Relaxed surfaces of Rb2LiRuH6 (P-3m1)

Miller indices refer to the conventional cell with roughly a = 6.1 Å, c = 5.0 Å. A slab's termination, or an adsorbate's site, needn't be the most stable one. Unless it was free, the lattice is the bulk crystal's, which may come from another functional.

A (11-20) slab (48 H, 8 Li, 16 Rb and 8 Ru atoms, net moment 4 μB), relaxed in r2SCAN:
80
Lattice="9.989 0 0 -0.1359 10.3832 0 0 0 27.3436" pbc="T T F"
H 2.99 0.804 8.144
H 8.061 0.582 8.226
H 6.053 0.998 8.347
H 6.252 9.483 8.261
H 1.069 9.639 8.315
Li 4.386 10.211 8.43
H 2.893 9.006 8.796
H 1.088 1.208 9.171
Ru 7.05 0.183 9.347
Li 9.505 10.233 9.319
Ru 2.09 10.362 9.402
Rb 8.997 3.252 9.543
Rb 6.015 6.943 9.544
Rb 1.132 6.972 9.536
Rb 3.933 3.055 9.581
H 7.792 9.143 9.604
H 6.773 1.736 9.764
H 3.724 0.119 10.308
H 8.136 0.568 10.571
H 1.15 9.604 10.673
H 6.492 4.463 10.944
H 3.545 5.787 10.944
H 8.556 5.855 10.914
H 1.501 4.389 10.983
H 8.547 3.787 12.212
Ru 2.528 5.105 12.199
Li 5.022 5.149 12.237
Ru 7.521 5.176 12.157
H 1.471 6.465 12.216
H 6.473 6.554 12.195
H 3.596 3.742 12.258
Li 0.026 5.117 12.264
Rb 3.481 8.611 12.444
Rb 1.362 1.661 12.494
Rb 8.687 8.609 12.451
Rb 6.301 1.765 12.554
H 1.532 4.45 13.445
H 6.511 4.503 13.378
H 3.53 5.824 13.409
H 8.531 5.849 13.391
H 8.594 0.633 14.199
H 3.606 0.657 14.218
H 6.46 9.643 14.163
H 1.45 9.696 14.229
Rb 6.289 6.852 15.114
Rb 1.239 6.957 15.054
Rb 3.759 3.419 15.159
Rb 8.543 3.422 15.165
Li 4.954 10.308 15.346
H 6.534 1.274 15.394
H 1.547 1.362 15.415
H 8.524 8.935 15.351
H 3.485 8.978 15.398
Li -0.039 10.341 15.372
Ru 7.456 10.298 15.409
Ru 2.46 10.367 15.452
H 6.43 9.581 16.625
H 8.608 0.596 16.665
H 3.629 0.662 16.696
H 1.431 9.655 16.664
H 6.207 4.412 16.936
H 3.07 5.76 17.038
H 8.646 5.313 17.303
H 1.707 6.929 17.845
H 2.86 3.951 18.005
Rb 8.858 8.245 18.028
Rb 1.088 1.751 18.066
Rb 6.194 1.781 18.074
Rb 3.934 8.441 18.067
Ru 7.147 5.171 18.207
Li 4.573 5.04 18.292
Ru 1.982 5.375 18.262
H 6.009 6.397 18.441
H 7.951 3.817 18.816
Li 9.444 5.021 19.177
H 1.319 4.292 19.347
H 6.126 4.448 19.293
H 0.986 6.19 19.262
H 2.994 5.771 19.382
H 7.911 5.996 19.465

A (10-10) slab (24 H, 4 Li, 8 Rb and 4 Ru atoms, net moment 4 μB), relaxed in r2SCAN:
40
Lattice="7.7602 0 0 1.4188 7.7179 0 0 0 24.5611" pbc="T T F"
Rb 5.342 2.912 8.141
Rb 2.172 6.771 8.141
H 3.2 0.795 8.315
H 7.79 4.654 8.315
H 5.545 0.016 9.088
H 8.132 2.213 9.069
H 2.374 3.875 9.088
H 4.962 6.072 9.069
Li 2.319 1.876 9.625
Ru 0.74 3.802 9.623
Li 6.909 5.735 9.625
Ru 5.33 7.661 9.623
H 4.166 1.49 10.348
H 0.995 5.349 10.348
H 6.939 3.843 10.366
H 3.768 7.702 10.366
H 1.401 3 10.999
H 5.99 6.859 10.999
Rb 6.909 1.032 11.486
Rb 3.738 4.891 11.486
Rb 3.073 0.97 13.075
Rb 7.663 4.829 13.075
H 5.411 2.861 13.562
H 2.24 6.72 13.562
H 5.817 0.512 14.213
H 7.633 2.017 14.195
H 2.646 4.371 14.213
H 4.462 5.876 14.195
Li 7.663 0.126 14.936
Ru 6.071 2.059 14.938
Li 4.493 3.985 14.936
Ru 2.901 5.918 14.938
H 4.438 1.986 15.473
H 6.439 3.648 15.493
H 1.267 5.845 15.473
H 3.269 7.507 15.493
H 6.782 1.207 16.247
H 3.611 5.066 16.247
Rb 1.469 2.949 16.42
Rb 6.059 6.808 16.42

A (21-30) slab (72 H, 12 Li, 24 Rb and 12 Ru atoms, net moment 12 μB), relaxed in r2SCAN with the first 52 atoms held:
120
Lattice="9.989 0 0 4.7906 15.861 0 0 0 28.3733" pbc="T T F"
H 1.41 2.967 11.877
H 6.404 2.967 11.877
Rb 8.518 12.463 11.896
Rb 13.513 12.463 11.896
H 3.449 4.288 12.132
H 8.443 4.288 12.132
H 6.336 8.17 12.314
H 11.331 8.17 12.314
Rb 6.057 15.855 12.55
Rb 11.052 15.855 12.55
H 3.381 9.49 12.569
H 8.375 9.49 12.569
H 3.508 2.081 12.952
H 8.503 2.081 12.952
Ru 2.429 3.396 13.205
Li 4.927 3.396 13.205
Ru 7.424 3.396 13.205
Li 9.921 3.396 13.205
H 6.345 4.711 13.458
H 11.339 4.711 13.458
H 6.268 13.163 13.841
H 11.263 13.163 13.841
Rb 3.592 6.798 13.86
Rb 8.586 6.798 13.86
H 8.307 14.483 14.095
H 13.302 14.483 14.095
H 1.41 2.505 14.278
H 6.404 2.505 14.278
H 3.449 3.825 14.532
H 8.443 3.825 14.532
Rb 6.125 10.19 14.513
Rb 11.12 10.19 14.513
H 8.367 12.277 14.915
H 13.361 12.277 14.915
Li 4.791 13.592 15.168
Ru 7.288 13.592 15.168
Li 9.785 13.592 15.168
Ru 12.282 13.592 15.168
H 6.209 14.907 15.422
H 11.203 14.907 15.422
Rb 3.66 1.133 15.824
Rb 8.654 1.133 15.824
H 6.336 7.498 15.805
H 11.331 7.498 15.805
H 3.381 8.818 16.059
H 8.375 8.818 16.059
H 6.268 12.7 16.242
H 11.263 12.7 16.242
Rb 6.193 4.525 16.477
Rb 11.188 4.525 16.477
H 8.307 14.021 16.496
H 13.302 14.021 16.496
H 6.241 14.162 8.203
H 11.236 14.162 8.203
H 8.147 15.557 8.454
H 13.141 15.557 8.454
Rb 6.021 11.402 8.78
Rb 11.016 11.402 8.78
H 8.157 13.41 8.837
H 13.151 13.41 8.837
Li 4.699 14.677 9.142
Li 9.694 14.677 9.142
H 1.431 0.19 9.383
H 6.425 0.19 9.383
Ru 7.195 14.644 9.495
Ru 12.189 14.644 9.495
H 6.271 8.608 9.993
H 11.265 8.608 9.993
Rb 3.766 1.903 10.052
Rb 8.76 1.903 10.052
H 3.365 10.085 10.303
H 8.359 10.085 10.303
H 6.091 13.73 10.507
H 11.085 13.73 10.507
Rb 6.045 5.82 10.819
Rb 11.04 5.82 10.819
H 8.318 15.103 10.767
H 13.312 15.103 10.767
H 3.401 7.63 11.099
H 8.396 7.63 11.099
Ru 7.376 9.029 11.232
Ru 12.37 9.029 11.232
Li 4.869 9.079 11.228
Li 9.864 9.079 11.228
H 6.355 10.381 11.498
H 11.35 10.381 11.498
H 3.362 6.607 16.875
H 8.357 6.607 16.875
Li 4.848 7.909 17.145
Li 9.843 7.909 17.145
Ru 7.336 7.959 17.141
Ru 12.33 7.959 17.141
H 6.316 9.358 17.274
H 11.31 9.358 17.274
H 1.4 1.885 17.607
H 6.394 1.885 17.607
Rb 3.672 11.168 17.554
Rb 8.667 11.168 17.554
H 3.626 3.258 17.866
H 8.621 3.258 17.866
H 6.353 6.903 18.07
H 11.347 6.903 18.07
Rb 5.952 15.085 18.322
Rb 10.946 15.085 18.322
H 3.446 8.38 18.38
H 8.441 8.38 18.38
Ru 2.523 2.344 18.878
Ru 7.517 2.344 18.878
H 3.496 0.937 18.99
H 8.49 0.937 18.99
Li 5.018 2.311 19.231
Li 10.012 2.311 19.231
H 1.56 3.578 19.536
H 6.555 3.578 19.536
Rb 3.696 5.586 19.593
Rb 8.69 5.586 19.593
H 1.57 1.431 19.919
H 6.565 1.431 19.919
H 3.476 2.826 20.171
H 8.47 2.826 20.171

A (11-21) slab (36 H, 6 Li, 12 Rb and 6 Ru atoms, net moment 4 μB), relaxed in r2SCAN with the first 29 atoms held:
60
Lattice="7.7602 0 0 -0.9001 7.7954 0 0 0 31.9116" pbc="T T F"
H 1.326 3.903 12.645
H -0.033 6.023 12.617
Rb 4.593 7.425 12.721
H 4.083 2.314 13.093
Li 3.122 4.081 13.384
H 2.162 5.848 13.676
Rb 1.652 0.737 14.048
H 4.919 4.26 14.124
H 6.277 2.139 14.152
Ru 4.708 2.643 14.67
H 4.497 1.026 15.217
H 3.138 3.146 15.189
Rb 0.003 4.548 15.292
H 6.354 7.232 15.664
Li 6.293 1.204 15.956
H 5.332 2.971 16.247
Rb 3.922 5.656 16.62
H 0.329 1.382 16.695
H 0.788 7.057 16.723
Ru -0.782 7.561 17.242
H 6.309 0.269 17.76
H 6.767 5.944 17.788
Rb 3.174 1.671 17.863
H 1.764 4.355 18.236
Li 0.803 6.122 18.527
H 0.743 0.094 18.819
Rb 7.093 2.778 19.191
H 3.958 4.18 19.294
H 2.6 6.3 19.266
Li 6.18 1.924 7.705
H 6.3 0.126 7.861
H -0.042 1.848 8.718
H 0.682 0.049 9.066
Rb 3.006 6.531 9.085
Ru 6.908 0.543 9.435
H 5.593 1.714 9.523
H 5.944 6.677 9.69
Rb 2.203 2.333 10.523
H 0.905 5.139 10.52
Li -0.121 6.868 10.798
H 7.505 0.893 11.001
H 1.747 7.165 11.539
Rb 6.32 3.629 11.594
H 3.127 5 11.558
Ru 1.549 5.52 12.083
Ru 2.378 4.682 19.824
H 0.795 5.194 20.342
Rb 5.383 6.541 20.331
H 2.184 3.042 20.377
H 5.079 1.361 20.99
Li 4.035 3.376 21.157
Rb 2.486 0.065 21.404
H 3.014 5.074 21.386
H 7.145 1.601 21.896
H 5.865 3.319 21.953
Ru 5.562 1.707 22.45
H 6.125 0.199 22.67
H 4.098 2.443 22.832
Rb 0.94 3.727 22.81
H 4.577 0.63 23.17
